Relaxed point defects in Ge4Se3S (Pmn21)

Each is one defect in a periodic cell, named by the atoms that it adds and removes. Nearby atoms may have rearranged, and its site needn't be the most stable one. Unless it was free, the lattice is the bulk crystal's, which may come from another functional.

Co in place of one Ge atom (CoGe31S8Se24, charge +2, atomic moments summing to 2.7 μB), relaxed in r2SCAN:
64
Lattice="0 11.4668 0 -11.241 5.7334 0 0 5.7334 11.4569" pbc="T T T"
Ge -11.136 6.863 0.01
Ge -8.713 9.92 0.03
Ge -2.821 4.166 0.072
Ge -2.975 9.897 0.068
Ge -5.517 7.004 0.208
Ge -5.508 12.758 0.212
Se -2.461 4.161 2.646
S -5.422 6.917 2.645
Se -9.012 9.867 2.551
Se -2.998 9.865 2.647
Se -11.133 12.727 2.575
Se -8.431 15.617 2.612
Se -11.132 18.42 2.614
S -5.362 12.779 2.653
Ge -5.62 4.518 2.932
Ge -8.627 7.346 2.855
Ge -2.993 7.256 2.923
Ge -8.578 13.016 2.871
Ge -2.895 13.065 2.92
Ge -5.563 10.391 2.952
Ge -11.182 15.897 3.039
Co -0.063 4.654 3.182
Se -8.534 7.273 5.42
Se -8.542 12.988 5.423
S -11.061 15.972 5.447
Se -2.918 7.244 5.488
S -11.127 10.202 5.481
Se -5.496 10.204 5.538
Se -2.907 13 5.496
Se -5.532 15.911 5.501
Ge -8.618 9.897 5.728
Ge -8.553 15.653 5.743
Ge -11.127 18.41 5.7
Ge -2.882 9.88 5.805
Ge -11.152 12.606 5.754
Ge -2.854 15.624 5.79
Ge -5.519 7.021 5.913
Ge -5.506 12.774 5.951
Se -8.448 9.907 8.295
Se -11.141 12.764 8.34
Se -8.457 15.643 8.322
Se -11.087 18.542 8.306
S -5.417 6.991 8.359
Se -2.819 9.872 8.371
S -5.418 12.734 8.384
Se -2.819 15.611 8.367
Ge -2.986 13.03 8.65
Ge -8.591 13.069 8.592
Ge -5.592 16.042 8.642
Ge -8.545 18.806 8.583
Ge -2.984 7.301 8.655
Ge -11.205 10.204 8.715
Ge -5.559 10.305 8.659
Ge -11.185 15.984 8.65
S -11.12 15.992 11.076
Se -8.522 18.75 11.147
Se -2.923 7.246 11.231
Se -8.561 12.994 11.155
Se -2.929 12.984 11.222
Se -5.547 15.911 11.238
S -11.055 21.666 11.162
Se -5.475 10.16 11.274
Ge -11.145 18.428 11.429
Ge -8.558 21.38 11.446

Co in place of one Ge atom (CoGe31S8Se24, atomic moments summing to 2.8 μB), relaxed in HSE06:
64
Lattice="0 11.4668 0 -11.241 5.7334 0 0 5.7334 11.4569" pbc="T T T"
Ge -8.678 9.902 0.015
Ge -2.946 9.903 0.043
Ge -11.058 12.739 0.022
Ge -2.861 4.15 0.063
Ge -5.531 12.69 0.143
Co -0.094 0.946 0.197
Ge -5.496 6.96 0.185
Se -2.904 4.16 2.636
S -5.406 6.966 2.621
Se -11.21 7.062 2.644
Se -8.551 9.935 2.604
Se -2.933 9.901 2.621
S -5.451 12.696 2.561
Se -11.089 12.794 2.601
Se -8.564 15.713 2.602
Ge -8.674 7.35 2.844
Ge -5.505 4.548 2.899
Ge -3.015 7.311 2.889
Ge -5.531 10.279 2.881
Ge -3.009 13.046 2.854
Ge -8.579 13.137 2.859
Ge -11.128 10.238 2.981
Ge -11.157 15.985 3.047
Se -8.58 7.303 5.433
S -11.038 10.256 5.427
Se -8.563 13.041 5.449
Se -2.949 7.242 5.491
Se -5.501 10.146 5.492
Se -2.958 12.97 5.466
Se -5.484 15.888 5.513
S -11.036 15.985 5.5
Ge -8.62 9.933 5.717
Ge -11.113 12.697 5.709
Ge -2.949 9.862 5.776
Ge -2.938 15.574 5.781
Ge -8.607 15.664 5.762
Ge -11.105 18.415 5.775
Ge -5.497 12.728 5.913
Ge -5.467 7.005 5.965
Se -8.528 9.923 8.327
Se -11.116 12.764 8.29
S -5.324 6.971 8.428
Se -2.891 9.861 8.357
S -5.394 12.689 8.363
Se -2.914 15.589 8.37
Se -8.537 15.663 8.355
Se -11.05 18.533 8.386
Ge -2.895 7.282 8.616
Ge -5.485 10.262 8.63
Ge -3.009 13.015 8.623
Ge -8.64 13.086 8.641
Ge -5.493 16.026 8.628
Ge -8.525 18.83 8.599
Ge -11.131 10.195 8.692
Ge -11.109 15.991 8.747
S -11.074 21.609 11.13
Se -2.588 7.236 11.222
Se -5.421 10.108 11.241
Se -2.978 12.964 11.239
Se -9.011 13.077 11.172
Se -5.508 15.874 11.243
S -11.048 16.056 11.217
Se -8.435 18.791 11.214
Ge -8.643 21.464 11.455

Co in place of one Ge atom (CoGe31S8Se24, charge -3), relaxed in HSE06:
64
Lattice="0 11.4668 0 -11.241 5.7334 0 0 5.7334 11.4569" pbc="T T T"
Ge -5.733 7.091 0.095
Ge -5.684 12.647 0.073
Ge -2.386 10.269 0.187
Ge -9.227 16.234 0.34
Co -0.192 11.549 0.568
Se -0.017 1.452 2.55
S -5.487 12.737 2.53
Se -2.957 4.242 2.599
S -5.526 7.05 2.567
Se -8.545 10.03 2.622
Se -11.131 12.904 2.621
Ge -11.201 16.141 2.579
Ge -3.033 13.128 2.739
Ge -3.109 7.396 2.842
Ge -8.757 7.452 2.769
Se -2.94 9.971 2.84
Ge -5.552 4.628 2.874
Ge -5.517 10.34 2.858
Ge -11.103 10.36 2.886
Ge -8.614 13.235 2.867
Se -8.544 15.792 2.961
S -11.018 10.333 5.346
Se -8.641 7.326 5.378
Se -2.998 13.021 5.386
Se -3.009 7.306 5.462
Se -5.512 10.2 5.519
Se -8.551 13.073 5.455
Se -5.48 15.948 5.519
Ge -8.616 9.947 5.686
Ge -11.081 12.772 5.694
Ge -8.697 15.715 5.749
Ge -2.945 9.889 5.809
Ge -2.945 15.584 5.799
S -11.071 15.923 5.811
Ge -11.133 18.288 5.825
Ge -5.49 12.734 5.944
Ge -5.484 7.001 6.091
Se -8.528 9.869 8.313
Ge -11.171 10.203 8.333
Se -10.986 12.757 8.32
S -5.306 12.608 8.416
Se -2.924 15.432 8.397
Se -2.889 9.696 8.461
Se -8.486 15.581 8.513
S -5.211 18.319 8.527
Se -10.954 18.494 8.472
Ge -2.746 7.139 8.745
Ge -5.53 10.207 8.668
Ge -2.892 12.866 8.668
Ge -8.482 13.032 8.658
Ge -11.079 15.911 8.703
Ge -8.438 18.774 8.651
Ge -5.508 15.934 8.764
S -0.063 15.582 10.657
Se -2.778 12.731 11.225
Se -8.435 12.948 11.226
Se -8.305 18.6 11.223
Se -2.289 7.013 11.302
Se -5.622 10.227 11.26
Se -5.506 15.874 11.315
S -11.069 15.99 11.261
Ge -3.053 10.174 11.442
Ge -8.59 15.921 11.407
Ge -11.221 18.352 11.411
